Relaxed structures: P21/c SrBiO3(011) on Cmcm InVO4(011)

1 cell of SrBiO3(011) on 1 of InVO4(011), with [100] along [100]; the film is strained by +2.6% and −3.1% in the plane and +0.6% along its normal. The learned potential PET-MAD placed the film on the substrate, for up to three pairs of terminations. DFT then relaxed up to 6 Å on each side of the interface, with the rest of the substrate held and the rest of the film rigid, and the same atoms of each slab alone.

The interface (20 Bi, 14 In, 116 O, 20 Sr and 14 V atoms), relaxed in r2SCAN+rVV10:
184
Lattice="5.7511 0 0 0 10.7321 0 0 0 57.6" pbc="T T F"
O 5.748 5.44 7.181
O 0.003 0.245 7.264
O 1.383 2.78 7.355
O 4.359 2.771 7.354
V 5.75 1.93 7.85
In 2.875 3.681 8.453
In 0.002 9.443 8.513
V 5.749 5.78 8.721
O 5.745 7.505 8.901
O 1.517 5.099 9.431
O 4.231 5.096 9.432
O 5.748 1.923 9.529
O 1.41 10.138 9.948
O 4.34 10.137 9.946
O 2.875 2.272 10.038
O 2.875 7.787 9.985
V 2.875 9.35 10.533
In 2.874 5.903 10.959
In 5.75 0.582 11.122
V 2.874 2.469 11.675
O 2.874 4.084 12.051
O 2.877 9.427 12.185
O 1.405 1.71 12.304
O 4.345 1.712 12.304
O 1.481 6.748 12.465
O 4.269 6.746 12.465
O 0.001 4.409 12.614
O 0.001 9.783 12.612
V 0 5.993 13.098
In 0 2.563 13.684
In 2.876 7.929 13.684
V 0 9.865 14.269
O 0 0.725 14.764
O 0 6.094 14.762
O 1.476 9.095 14.874
O 4.275 9.095 14.874
O 1.4 3.44 15.1
O 4.351 3.44 15.1
O 2.876 1.078 15.209
O 2.876 6.441 15.211
V 2.876 2.669 15.704
In 0 4.605 16.289
In 2.876 9.971 16.289
V 2.876 6.541 16.875
O 2.876 2.77 17.367
O 2.876 8.133 17.37
O 1.4 5.771 17.479
O 4.351 5.771 17.479
O 1.476 0.116 17.705
O 4.275 0.116 17.705
O 0 3.117 17.817
O 0 8.486 17.814
V 0 10.078 18.309
In 2.876 1.282 18.895
In 0 6.648 18.895
V 0 3.218 19.48
O 5.737 4.796 19.975
O 5.727 10.251 19.964
O 1.476 2.443 20.09
O 4.291 2.414 20.092
O 1.404 7.524 20.292
O 4.301 7.525 20.272
O 2.874 5.107 20.395
O 2.846 10.538 20.455
V 2.855 6.695 20.92
In 5.697 8.754 21.401
In 2.922 3.294 21.492
V 2.79 10.598 22.113
O 2.893 1.441 22.641
O 2.85 6.674 22.566
O 5.71 7.021 22.579
O 1.294 9.89 22.691
O 4.216 9.73 22.775
O 1.564 3.988 22.989
O 4.322 4.018 23.024
O 0.029 1.614 23.297
V 0.071 3.27 23.626
V 0.01 7.137 24.213
In 2.93 5.033 24.307
In 5.469 10.591 24.291
O 1.275 6.201 24.882
O 4.303 6.533 24.94
O 0.261 8.682 24.887
O 0.148 3.479 25.224
Bi 2.74 8.252 26.026
O 4.823 0.392 26.228
O 3.334 4.236 26.285
Sr 5.559 5.49 26.799
Sr 2.515 1.65 27.083
O 1.726 9.835 27.134
O 2.052 6.805 27.44
O 4.384 8.404 27.398
O 1.029 3.706 27.794
Bi 5.547 10.08 28.017
Bi 2.656 4.815 28.256
O 4.442 5.562 28.951
O 0.863 0.915 29.056
O 3.317 2.906 29.104
Sr 2.71 8.39 29.31
O 3.921 10.649 29.29
O 0.326 8.736 29.613
Sr 5.629 3.176 29.807
O 1.684 5.543 29.982
Bi 2.686 1.294 30.56
Bi 5.568 6.672 30.645
O 3.742 7.877 31.423
Sr 5.461 10.05 31.635
O 4.989 4.652 31.762
O 4.513 1.696 32.005
O 1.518 2.8 31.962
Sr 2.591 5.087 32.202
O 2.12 10.322 32.182
O 0.973 7.483 32.466
Bi 5.561 3.137 33.159
Bi 2.684 8.502 33.16
O 4.397 9.522 33.854
Sr 2.779 1.183 34.121
O 3.252 6.688 34.141
O 3.846 3.474 34.348
O 0.861 4.581 34.305
O 0.383 1.631 34.562
Sr 5.658 6.955 34.684
O 1.625 9.128 34.896
Bi 2.685 4.974 35.657
Bi 5.558 10.337 35.658
O 3.742 0.822 36.415
Sr 5.461 2.995 36.627
O 4.989 8.328 36.754
O 4.513 5.373 36.996
O 1.518 6.477 36.953
O 2.12 3.266 37.174
Sr 2.591 8.764 37.194
O 0.973 0.428 37.457
Bi 2.684 1.446 38.152
Bi 5.561 6.814 38.151
O 4.397 2.467 38.846
Sr 2.779 4.859 39.112
O 3.252 10.364 39.133
O 3.846 7.151 39.34
O 0.861 8.258 39.297
O 0.383 5.308 39.554
Sr 5.658 10.632 39.676
O 1.625 2.073 39.888
Bi 5.558 3.282 40.65
Bi 2.685 8.651 40.648
O 3.742 4.498 41.407
Sr 5.461 6.671 41.618
O 4.989 1.273 41.745
O 1.518 10.153 41.945
O 4.513 9.049 41.988
Sr 2.591 1.708 42.185
O 2.12 6.943 42.166
O 0.973 4.105 42.449
Bi 2.684 5.123 43.144
Bi 5.561 10.49 43.143
O 4.397 6.143 43.837
O 3.252 3.309 44.125
Sr 2.779 8.536 44.104
O 3.846 0.096 44.332
O 0.861 1.202 44.288
O 0.383 8.985 44.545
Sr 5.658 3.576 44.667
O 1.625 5.749 44.879
Bi 2.695 1.629 45.574
Bi 5.583 6.918 45.646
O 3.813 8.372 46.435
Sr 5.417 10.403 46.565
O 5.029 5.015 46.718
O 4.542 2.033 46.875
O 1.508 3.024 46.959
O 2.051 10.613 47.189
O 1.039 7.632 47.45
Sr 2.645 5.345 47.46
Bi 5.553 3.457 48.143
Bi 2.645 8.835 48.114
Sr 2.736 1.734 48.877
O 4.144 10.269 48.919
O 3.84 3.823 49.122
O 3.389 7.257 49.144
O 0.966 4.751 49.183
O 0.386 1.626 49.475
Sr 5.74 6.867 49.511
O 1.208 9.246 49.805
Bi 5.547 10.626 50.41

The strained slab of P21/c SrBiO3(011) alone (20 Bi, 60 O and 20 Sr atoms), relaxed in r2SCAN+rVV10:
100
Lattice="5.7511 0 0 0 10.7321 0 0 0 38.4" pbc="T T F"
Bi 2.757 8.494 6.975
O 3.723 4.221 7.609
O 4.777 0.646 7.721
Sr 5.474 5.928 7.833
O 2.035 6.874 8.07
O 4.483 8.413 8.129
O 1.789 9.893 8.145
Sr 2.611 1.697 8.164
O 0.951 3.962 8.592
Bi 5.545 10.192 9.132
Bi 2.682 4.83 9.23
O 4.339 5.918 9.971
O 0.902 0.972 10.164
O 3.23 3.007 10.236
Sr 2.773 8.244 10.245
O 0.372 8.715 10.527
O 3.941 10.494 10.512
Sr 5.652 3.237 10.702
O 1.671 5.631 10.904
Bi 2.694 1.278 11.644
Bi 5.553 6.678 11.714
O 3.752 7.899 12.442
Sr 5.472 10.072 12.653
O 4.999 4.674 12.78
O 4.523 1.718 13.023
O 1.528 2.822 12.98
Sr 2.601 5.109 13.22
O 2.131 10.344 13.201
O 0.983 7.506 13.484
Bi 5.571 3.159 14.178
Bi 2.695 8.524 14.179
O 4.407 9.544 14.872
Sr 2.789 1.205 15.139
O 3.262 6.71 15.16
O 0.871 4.604 15.324
O 3.856 3.497 15.367
O 0.393 1.653 15.581
Sr 5.669 6.977 15.703
O 1.635 9.15 15.914
Bi 2.696 4.996 16.675
Bi 5.569 10.359 16.676
O 3.752 0.844 17.433
Sr 5.472 3.017 17.645
O 4.999 8.351 17.772
O 4.523 5.395 18.015
O 1.528 6.499 17.971
O 2.131 3.288 18.192
Sr 2.601 8.786 18.212
O 0.983 0.45 18.476
Bi 2.695 1.469 19.17
Bi 5.571 6.836 19.169
O 4.407 2.489 19.864
Sr 2.789 4.881 20.131
O 3.262 10.387 20.151
O 0.871 8.28 20.315
O 3.856 7.173 20.358
O 0.393 5.33 20.572
Sr 5.669 10.654 20.694
O 1.635 2.095 20.906
Bi 5.569 3.304 21.668
Bi 2.696 8.673 21.666
O 3.752 4.52 22.425
Sr 5.472 6.693 22.636
O 4.999 1.295 22.764
O 4.523 9.072 23.006
O 1.528 10.176 22.963
Sr 2.601 1.731 23.204
O 2.131 6.965 23.184
O 0.983 4.127 23.467
Bi 2.695 5.145 24.162
Bi 5.571 10.512 24.161
O 4.407 6.166 24.856
O 3.262 3.331 25.143
Sr 2.789 8.558 25.122
O 3.856 0.118 25.35
O 0.871 1.225 25.307
O 0.393 9.007 25.564
Sr 5.669 3.599 25.686
O 1.635 5.771 25.897
Bi 2.706 1.651 26.593
Bi 5.593 6.94 26.665
O 3.824 8.394 27.453
Sr 5.427 10.425 27.583
O 5.039 5.037 27.737
O 4.552 2.055 27.893
O 1.518 3.046 27.977
O 2.061 10.635 28.207
Sr 2.656 5.367 28.479
O 1.05 7.655 28.468
Bi 2.656 8.857 29.133
Bi 5.564 3.479 29.161
Sr 2.746 1.756 29.895
O 4.154 10.291 29.938
O 3.85 3.845 30.14
O 0.977 4.773 30.201
O 3.399 7.279 30.163
O 0.397 1.649 30.493
Sr 5.75 6.889 30.53
O 1.219 9.269 30.823
Bi 5.558 10.648 31.429
